Relaxed surfaces of MgHfO3 (R-3)

Miller indices refer to the conventional cell with roughly a = 5.2 Å, c = 14.2 Å. A slab's termination, or an adsorbate's site, needn't be the most stable one. Unless it was free, the lattice is the bulk crystal's, which may come from another functional.

A (10-14) slab with OH added as an adsorbate (1 H, 6 Hf, 6 Mg and 19 O atoms, net moment 1 μB), relaxed in r2SCAN with the first 19 atoms held:
32
Lattice="5.3029 0 0 0 7.7228 0 0 0 23.3342" pbc="T T F"
O 1.032 6.241 6.296
O 3.385 7.415 7.107
O 1.906 3.415 7.17
Hf 2.455 5.328 7.326
Mg 2.521 1.472 7.588
Hf 5.18 6.904 7.715
Mg 0.108 3.189 8.048
O 4.404 4.947 7.998
O 0.66 1.072 8.159
O 1.543 5.922 8.974
O 3.737 2.202 9.055
O 4.513 7.086 9.851
O 0.787 3.249 9.979
Hf 5.285 1.172 10.192
Mg 0.008 5.185 10.262
Hf 2.67 2.91 10.642
Mg 2.644 6.619 10.572
O 1.864 0.833 10.855
O 3.442 4.718 10.983
O 4.229 1.912 11.748
O 1.111 5.857 11.837
O 1.925 3.074 12.658
O 3.546 6.832 12.777
Mg 2.751 1.005 12.966
Hf 2.788 4.872 13.086
Mg 0.029 2.538 13.386
Hf 0.173 6.491 13.424
O 0.884 0.622 13.534
O 4.604 4.492 13.73
O 3.868 1.684 14.476
O 1.602 5.599 14.547
H 3.578 1.885 15.366

A (10-14) slab with OH added as an adsorbate (1 H, 6 Hf, 6 Mg and 19 O atoms, net moment 1 μB), relaxed in r2SCAN with the first 19 atoms held:
32
Lattice="5.3029 0 0 0 7.7228 0 0 0 23.3342" pbc="T T F"
O 1.032 6.241 6.296
O 3.385 7.415 7.107
O 1.906 3.415 7.17
Hf 2.455 5.328 7.326
Mg 2.521 1.472 7.588
Hf 5.18 6.904 7.715
Mg 0.108 3.189 8.048
O 4.404 4.947 7.998
O 0.66 1.072 8.159
O 1.543 5.922 8.974
O 3.737 2.202 9.055
O 4.513 7.086 9.851
O 0.787 3.249 9.979
Hf 5.285 1.172 10.192
Mg 0.008 5.185 10.262
Hf 2.67 2.91 10.642
Mg 2.644 6.619 10.572
O 1.864 0.833 10.855
O 3.442 4.718 10.983
O 4.234 1.935 11.736
O 1.096 5.829 11.846
O 1.965 3.065 12.681
O 3.573 6.832 12.709
Mg 2.876 0.993 12.971
Hf 2.761 4.91 13.094
O 0.912 0.638 13.308
Mg 0.064 2.618 13.298
Hf 0.159 6.399 13.449
O 4.585 4.486 13.721
O 4.144 1.485 14.46
O 1.643 5.658 14.525
H 3.956 1.631 15.388

A (10-14) slab with OH added as an adsorbate (1 H, 6 Hf, 6 Mg and 19 O atoms, net moment 1 μB), relaxed in r2SCAN with the first 19 atoms held:
32
Lattice="5.3029 0 0 0 7.7228 0 0 0 23.3342" pbc="T T F"
O 1.032 6.241 6.296
O 3.385 7.415 7.107
O 1.906 3.415 7.17
Hf 2.455 5.328 7.326
Mg 2.521 1.472 7.588
Hf 5.18 6.904 7.715
Mg 0.108 3.189 8.048
O 4.404 4.947 7.998
O 0.66 1.072 8.159
O 1.543 5.922 8.974
O 3.737 2.202 9.055
O 4.513 7.086 9.851
O 0.787 3.249 9.979
Hf 5.285 1.172 10.192
Mg 0.008 5.185 10.262
Hf 2.67 2.91 10.642
Mg 2.644 6.619 10.572
O 1.864 0.833 10.855
O 3.442 4.718 10.983
O 4.222 1.9 11.787
O 1.094 5.871 11.897
O 3.616 6.803 12.539
O 1.999 3.038 12.687
Mg 2.645 0.916 12.846
Hf 2.771 4.879 13.088
Mg 0.137 2.618 13.251
O 0.829 0.706 13.601
Hf 0.198 6.568 13.583
O 4.574 4.433 13.75
O 1.741 5.733 14.54
O 3.699 7.629 14.532
H 2.96 7.038 14.827

A (10-14) slab (6 Hf, 6 Mg and 18 O atoms), relaxed in r2SCAN with the first 19 atoms held:
30
Lattice="5.3029 0 0 0 7.7228 0 0 0 23.3342" pbc="T T F"
O 1.032 6.241 6.296
O 3.385 7.415 7.107
O 1.906 3.415 7.17
Hf 2.455 5.328 7.326
Mg 2.521 1.472 7.588
Hf 5.18 6.904 7.715
Mg 0.108 3.189 8.048
O 4.404 4.947 7.998
O 0.66 1.072 8.159
O 1.543 5.922 8.974
O 3.737 2.202 9.055
O 4.513 7.086 9.851
O 0.787 3.249 9.979
Hf 5.285 1.172 10.192
Mg 0.008 5.185 10.262
Hf 2.67 2.91 10.642
Mg 2.644 6.619 10.572
O 1.864 0.833 10.855
O 3.442 4.718 10.983
O 4.218 1.88 11.779
O 1.111 5.883 11.859
O 1.993 3.01 12.674
Mg 2.546 0.892 12.784
O 3.554 6.857 12.837
Hf 2.781 4.897 13.118
Mg 0.132 2.608 13.244
Hf 0.202 6.475 13.507
O 0.75 0.666 13.66
O 4.574 4.387 13.728
O 1.625 5.562 14.537

A (10-14) slab with OH added as an adsorbate (1 H, 6 Hf, 6 Mg and 19 O atoms, net moment 1 μB), relaxed in HSE06+D4 with the first 19 atoms held:
32
Lattice="5.3029 0 0 0 7.7228 0 0 0 23.3342" pbc="T T F"
O 1.032 6.241 6.296
O 3.385 7.415 7.107
O 1.906 3.415 7.17
Hf 2.455 5.328 7.326
Mg 2.521 1.472 7.588
Hf 5.18 6.904 7.715
Mg 0.108 3.189 8.048
O 4.404 4.947 7.998
O 0.66 1.072 8.159
O 1.543 5.922 8.974
O 3.737 2.202 9.055
O 4.513 7.086 9.851
O 0.787 3.249 9.979
Hf 5.285 1.172 10.192
Mg 0.008 5.185 10.262
Hf 2.67 2.91 10.642
Mg 2.644 6.619 10.572
O 1.864 0.833 10.855
O 3.442 4.718 10.983
O 4.218 1.905 11.778
O 1.104 5.874 11.889
O 3.623 6.808 12.535
O 2.001 3.044 12.676
Mg 2.641 0.916 12.832
Hf 2.777 4.882 13.071
Mg 0.141 2.621 13.226
O 0.827 0.713 13.577
Hf 0.204 6.572 13.567
O 4.581 4.434 13.724
O 1.749 5.748 14.522
O 3.688 7.619 14.497
H 2.954 7.024 14.794
